Relaxed structures: Fm-3m YH2(111) on Cmcm Al2TiO5(010)

6 cells of YH2(111) on 2 of Al2TiO5(010), with [10-1] along [100]; the film is strained by +1.1% and −2.2% in the plane and +0.3% along its normal. The learned potential PET-MAD placed the film on the substrate, for up to three pairs of terminations. DFT then relaxed up to 6 Å on each side of the interface, with the rest of the substrate held and the rest of the film rigid, and the same atoms of each slab alone.

The interface (32 Al, 48 H, 80 O, 16 Ti and 24 Y atoms), relaxed in r2SCAN+rVV10:
200
Lattice="3.5901 0 0 0 19.2822 0 0 0 43.2" pbc="T T F"
O 3.589 0.972 6.7
O 3.586 3.851 6.697
O 3.589 10.613 6.7
O 3.586 13.492 6.697
Ti 3.589 2.413 7.722
Ti 3.589 12.054 7.722
Al 3.589 5.256 7.774
Al 0 9.207 7.778
Al 3.589 14.898 7.774
Al 0 18.848 7.778
O 1.794 5.519 7.968
O 1.795 8.951 7.972
O 1.794 15.16 7.968
O 1.795 18.592 7.972
O 3.589 7.234 8.422
O 3.589 16.875 8.422
O 1.794 2.412 8.659
O 1.794 12.053 8.659
Ti 1.794 7.231 9.242
Ti 1.794 16.872 9.242
O 3.589 0.617 9.284
O 3.589 4.205 9.281
O 3.589 10.258 9.284
O 3.589 13.846 9.281
Al 1.793 0.648 9.653
Al 1.793 4.171 9.653
Al 1.793 10.289 9.653
Al 1.793 13.812 9.653
O 1.794 5.931 10.514
O 1.793 8.529 10.516
O 1.794 15.572 10.514
O 1.793 18.17 10.516
O 1.794 1.138 11.389
O 1.794 3.681 11.388
O 1.794 10.779 11.389
O 1.794 13.322 11.388
Al 1.795 5.361 12.263
Al 1.795 9.101 12.263
Al 1.795 15.002 12.263
Al 1.795 18.742 12.263
Ti 1.795 2.41 12.678
O 0 5.46 12.699
O 0 9.002 12.699
Ti 1.795 12.051 12.678
O 0 15.1 12.699
O 0 18.643 12.699
O 1.795 7.231 13.141
O 1.795 16.872 13.141
O 0 2.41 13.428
O 0 12.051 13.428
O 1.795 0.639 13.87
O 1.795 4.182 13.87
Ti 0 7.231 13.891
O 1.795 10.28 13.87
O 1.795 13.823 13.87
Ti 0 16.872 13.891
Al 0 0.54 14.307
Al 0 4.28 14.307
Al 0 10.182 14.307
Al 0 13.921 14.307
O 0 5.948 15.201
O 0 8.514 15.201
O 0 15.589 15.201
O 0 18.155 15.201
O 0 1.127 16.032
O 0 3.693 16.032
O 0 10.768 16.032
O 0 13.334 16.032
Al 0 5.361 16.926
Al 0 9.101 16.926
Al 0 15.002 16.926
Al 0 18.742 16.926
Ti 0 2.41 17.342
Ti 0 12.051 17.342
O 1.795 5.46 17.363
O 1.795 9.002 17.363
O 1.795 15.1 17.363
O 1.795 18.643 17.363
O 0 7.231 17.805
O 0 16.872 17.805
O 1.795 2.41 18.092
O 1.795 12.051 18.092
O 0 0.639 18.534
O 0 4.182 18.534
O 0 10.28 18.534
O 0 13.823 18.534
Ti 1.795 7.231 18.555
Ti 1.795 16.872 18.555
Al 1.795 0.54 18.971
Al 1.795 4.28 18.971
Al 1.795 10.182 18.971
Al 1.795 13.921 18.971
O 1.795 5.953 19.877
O 1.795 8.512 19.852
O 1.795 15.582 19.88
O 1.795 18.147 19.87
O 1.795 1.11 20.72
O 1.795 3.697 20.7
O 1.795 10.754 20.714
O 1.795 13.337 20.741
Al 1.795 5.355 21.585
Al 1.795 9.048 21.55
Al 1.794 15.015 21.595
Al 1.794 18.726 21.576
Ti 1.794 2.42 22.008
O 0 5.456 22.05
O 3.59 8.977 21.98
Ti 1.795 12.034 22.03
O 3.59 18.656 22.037
O 3.59 15.036 22.094
O 1.795 7.252 22.5
O 1.794 16.832 22.487
O 3.59 2.392 22.768
O 3.59 11.962 22.844
O 1.794 4.167 23.216
Ti 3.59 7.191 23.234
O 1.795 10.217 23.207
O 1.794 0.687 23.303
O 1.794 13.784 23.337
Ti 3.589 16.866 23.253
Al 0 10.077 23.452
Al 3.589 0.534 23.627
Al 3.59 4.287 23.665
Al 3.589 13.932 23.67
O 3.589 18.211 24.494
O 3.589 5.949 24.577
O 3.589 8.695 24.638
O 3.589 15.509 24.679
H 3.589 13.255 25.281
H 3.588 1.211 25.366
H 1.792 10.78 25.784
H 1.792 4.272 25.957
H 1.793 17.126 26.108
Y 1.792 8.55 26.322
Y 1.792 15.037 26.323
Y 1.792 2.235 26.451
Y 3.587 5.255 26.661
Y 3.587 11.727 26.744
Y 3.588 18.157 26.65
H 3.587 7.492 26.884
H 1.793 0.079 27.207
H 1.792 12.905 27.204
H 3.587 3.137 27.301
H 1.792 6.39 27.279
H 3.587 9.637 27.25
H 3.588 15.999 27.259
H 1.792 8.501 28.648
H 1.792 15 28.637
H 1.792 2.131 28.693
H 3.587 5.348 28.857
H 3.587 11.779 28.858
H 3.587 18.186 28.859
Y 1.792 0.022 29.526
Y 3.587 3.186 29.53
Y 3.587 9.649 29.52
Y 1.792 12.896 29.491
Y 3.587 16.049 29.488
Y 1.792 6.411 29.589
H 3.587 7.524 30.245
H 3.587 1.094 30.281
H 1.792 4.285 30.291
H 1.792 10.746 30.283
H 3.587 13.96 30.279
H 1.792 17.148 30.271
H 1.793 0.012 31.759
H 3.588 3.225 31.759
H 1.793 6.439 31.759
H 3.588 9.653 31.759
H 1.793 12.867 31.759
H 3.588 16.08 31.759
Y 3.586 1.102 32.51
Y 1.791 4.315 32.51
Y 3.586 7.529 32.51
Y 1.791 10.743 32.51
Y 3.586 13.956 32.51
Y 1.791 17.17 32.51
H 1.793 2.193 33.289
H 3.588 5.406 33.289
H 1.793 8.62 33.289
H 3.588 11.834 33.289
H 1.793 15.047 33.289
H 3.588 18.261 33.289
H 0.002 1.113 34.796
H 1.797 4.327 34.796
H 0.002 7.541 34.796
H 1.797 10.754 34.796
H 0.002 13.968 34.796
H 1.797 17.182 34.796
Y 1.799 2.201 35.482
Y 0.004 5.415 35.482
Y 1.799 8.629 35.482
Y 0.004 11.843 35.482
Y 1.799 15.056 35.482
Y 0.004 18.27 35.482
H 1.799 0.073 36.419
H 0.004 3.287 36.419
H 1.799 6.5 36.419
H 0.004 9.714 36.419
H 1.799 12.928 36.419
H 0.004 16.141 36.419

The strained slab of Fm-3m YH2(111) alone (48 H and 24 Y atoms), relaxed in r2SCAN+rVV10:
72
Lattice="3.5901 0 0 0 19.2822 0 0 0 24" pbc="T T F"
H 0 0.933 6.637
H 1.796 4.147 6.637
H 0 7.361 6.637
H 1.796 10.574 6.637
H 0 13.788 6.637
H 1.796 17.002 6.637
Y 1.796 2.016 7.592
Y 0 5.229 7.592
Y 1.796 8.443 7.592
Y 0 11.657 7.592
Y 1.796 14.87 7.592
Y 0 18.084 7.592
H 0 3.112 8.22
H 1.796 6.326 8.22
H 0 9.54 8.221
H 1.796 12.754 8.22
H 0 15.967 8.22
H 1.796 19.181 8.22
H 1.796 2.039 9.751
H 0.001 5.252 9.751
H 1.796 8.466 9.751
H 0.001 11.68 9.751
H 1.796 14.893 9.751
H 0.001 18.107 9.751
Y 0.002 3.134 10.499
Y 1.797 6.348 10.499
Y 0.002 9.562 10.499
Y 1.797 12.775 10.499
Y 0.002 15.989 10.499
Y 1.797 19.203 10.499
H 0.001 1.011 11.273
H 1.796 4.225 11.273
H 0.001 7.439 11.273
H 1.796 10.652 11.273
H 0.001 13.866 11.273
H 1.796 17.08 11.273
H 0.003 3.149 12.743
H 1.798 6.362 12.743
H 0.003 9.576 12.743
H 1.798 12.79 12.743
H 0.003 16.003 12.743
H 1.798 19.217 12.743
Y 0.002 1.025 13.494
Y 1.797 4.239 13.494
Y 0.002 7.452 13.494
Y 1.797 10.666 13.494
Y 0.002 13.88 13.494
Y 1.797 17.093 13.494
H 1.798 2.116 14.273
H 0.003 5.33 14.273
H 1.798 8.543 14.273
H 0.003 11.757 14.273
H 1.798 14.971 14.273
H 0.003 18.184 14.273
H 0.007 1.037 15.781
H 1.802 4.25 15.781
H 0.007 7.464 15.781
H 1.802 10.678 15.781
H 0.007 13.891 15.781
H 1.802 17.105 15.781
Y 1.804 2.125 16.467
Y 0.009 5.338 16.467
Y 1.804 8.552 16.467
Y 0.009 11.766 16.467
Y 1.804 14.98 16.467
Y 0.009 18.193 16.467
H 0.01 3.21 17.403
H 1.805 6.424 17.403
H 0.01 9.637 17.403
H 1.805 12.851 17.403
H 0.01 16.065 17.403
H 1.805 19.278 17.403
